Relaxed point defects in FeNiSb4 (P21/c)

Each is one defect in a periodic cell, named by the atoms that it adds and removes. Nearby atoms may have rearranged, and its site needn't be the most stable one. Unless it was free, the lattice is the bulk crystal's, which may come from another functional.

One Fe vacancy (Fe7Ni8Sb32, net moment 1.4 μB), relaxed in r2SCAN:
47
Lattice="3.7529 -6.4299 5.8726 -3.7597 -6.4427 -5.8822 5.671 -0.0058 -11.8635" pbc="T T T"
Fe 1.916 -6.449 -17.717
Ni 3.779 -6.451 -14.82
Sb 2.701 -4.13 -14.348
Sb 3.338 -7.345 -12.421
Fe -0.92 -6.455 -11.797
Ni 2.43 -9.66 -11.743
Sb 1.406 -5.543 -11.261
Sb 4.705 -4.135 -11.294
Sb 4.797 -10.585 -11.177
Sb 5.237 -7.301 -9.521
Sb 5.166 -0.946 -9.491
Sb 2.042 -8.758 -9.334
Ni 0.964 -6.437 -8.862
Fe 4.252 -3.223 -8.9
Sb 3.259 -12.017 -8.289
Sb 3.337 -5.499 -8.309
Sb -0.008 -4.114 -8.281
Sb 6.597 -4.106 -8.284
Sb 3.7 -8.733 -6.633
Sb 7.09 -7.34 -6.559
Sb 0.487 -7.346 -6.498
Sb 3.798 -2.31 -6.506
Ni 6.066 -9.657 -6.067
Fe 2.828 -6.439 -5.965
Ni -0.449 -3.212 -5.905
Sb 5.166 -5.535 -5.368
Sb 1.897 -10.583 -5.334
Sb -1.414 -5.536 -5.321
Sb 1.917 -4.14 -5.322
Sb 5.659 -8.769 -3.643
Sb 2.313 -7.372 -3.603
Sb -0.92 -8.768 -3.538
Sb 2.363 -0.939 -3.548
Fe 1.413 -9.656 -2.973
Ni 4.673 -6.464 -3.02
Fe 1.416 -3.22 -2.968
Sb 0.469 -5.5 -2.388
Sb 3.761 -4.106 -2.413
Sb 0.512 -11.939 -2.343
Sb 0.929 -8.729 -0.612
Sb 4.262 -7.329 -0.63
Sb 0.915 -2.299 -0.615
Fe -0.008 -6.427 -0.022
Ni 3.281 -3.227 -0.032
Sb 2.323 -5.54 0.566
Sb 2.824 -8.763 2.349
Ni 1.912 -6.405 2.956

One Ni vacancy (Fe8Ni7Sb32), relaxed in r2SCAN:
47
Lattice="3.7529 -6.4299 5.8726 -3.7597 -6.4427 -5.8822 5.671 -0.0058 -11.8635" pbc="T T T"
Sb 2.811 -4.109 -14.192
Sb 3.301 -7.338 -12.57
Fe 5.632 -6.439 -11.918
Fe -0.923 -6.442 -11.809
Sb 4.754 -10.586 -11.251
Sb 1.418 -5.554 -11.259
Sb 4.736 -4.145 -11.266
Sb 5.156 -7.359 -9.555
Sb 1.914 -8.748 -9.494
Sb 5.179 -0.941 -9.468
Fe 4.245 -9.649 -8.904
Ni 0.954 -6.442 -8.875
Fe 4.262 -3.226 -8.888
Sb 3.328 -11.949 -8.29
Sb 3.333 -5.526 -8.299
Sb -0.006 -4.137 -8.257
Sb 6.601 -4.138 -8.342
Sb 3.742 -8.73 -6.552
Sb 0.49 -7.331 -6.491
Sb 7.119 -7.332 -6.538
Sb 3.75 -2.293 -6.535
Ni 6.11 -9.634 -5.959
Ni 6.126 -3.224 -5.97
Fe 2.831 -6.443 -5.942
Ni -0.459 -3.218 -5.898
Fe -3.724 -6.445 -5.832
Sb 5.164 -5.548 -5.373
Sb 1.919 -10.585 -5.326
Sb 1.918 -4.149 -5.334
Sb -1.393 -5.546 -5.18
Sb -0.903 -8.776 -3.559
Sb 5.676 -8.752 -3.58
Sb 2.333 -7.366 -3.587
Sb 2.335 -0.916 -3.569
Fe 1.416 -9.666 -2.974
Ni 4.71 -6.436 -2.998
Fe 1.406 -3.216 -2.98
Sb 0.489 -5.501 -2.4
Sb 3.745 -4.12 -2.416
Sb 0.505 -11.956 -2.323
Sb 0.906 -8.729 -0.626
Sb 4.257 -7.324 -0.623
Sb 0.931 -2.297 -0.603
Ni 3.31 -3.238 -0.037
Sb 2.301 -5.54 0.543
Sb 2.82 -8.734 2.346
Ni 1.875 -6.433 2.934

One Sb vacancy (Fe8Ni8Sb31, net moment 1.4 μB), relaxed in r2SCAN:
47
Lattice="3.7529 -6.4299 5.8726 -3.7597 -6.4427 -5.8822 5.671 -0.0058 -11.8635" pbc="T T T"
Ni 3.782 -6.444 -14.806
Sb 2.839 -4.13 -14.167
Sb 3.367 -7.361 -12.436
Fe 5.679 -6.442 -11.839
Ni 2.282 -3.381 -11.786
Sb 4.687 -4.159 -11.263
Sb 4.715 -10.539 -11.217
Sb 1.383 -5.639 -11.224
Sb 1.941 -8.768 -9.484
Sb 5.131 -0.921 -9.524
Sb 5.222 -7.347 -9.421
Fe 4.237 -3.213 -8.898
Fe 4.27 -9.646 -8.848
Ni 0.944 -6.453 -8.846
Sb 6.562 -4.165 -8.365
Sb 3.314 -11.938 -8.288
Sb 3.322 -5.507 -8.277
Sb -0.015 -4.104 -8.261
Sb 3.791 -8.731 -6.503
Sb 0.512 -7.331 -6.492
Sb 3.756 -2.292 -6.548
Ni 6.123 -3.229 -5.99
Fe -3.682 -6.384 -5.852
Fe 2.868 -6.432 -5.904
Ni -0.419 -3.206 -5.847
Sb 5.259 -5.663 -5.413
Sb 1.893 -10.574 -5.332
Sb -1.344 -5.508 -5.275
Sb 1.955 -4.144 -5.311
Sb -0.952 -8.769 -3.553
Sb 5.667 -8.741 -3.645
Sb 2.326 -7.374 -3.566
Sb 2.322 -0.913 -3.564
Fe 1.392 -9.654 -2.973
Ni 4.699 -6.43 -3.014
Fe 1.413 -3.211 -2.976
Sb 3.76 -4.106 -2.458
Sb 0.407 -11.943 -2.432
Sb 0.492 -5.514 -2.351
Sb 0.937 -8.741 -0.592
Sb 4.258 -7.339 -0.644
Sb 0.872 -2.307 -0.638
Fe 6.565 -6.439 -0.057
Ni 3.276 -3.187 -0.087
Sb 2.352 -5.495 0.447
Sb 2.816 -8.699 2.412
Ni 1.876 -6.362 2.718
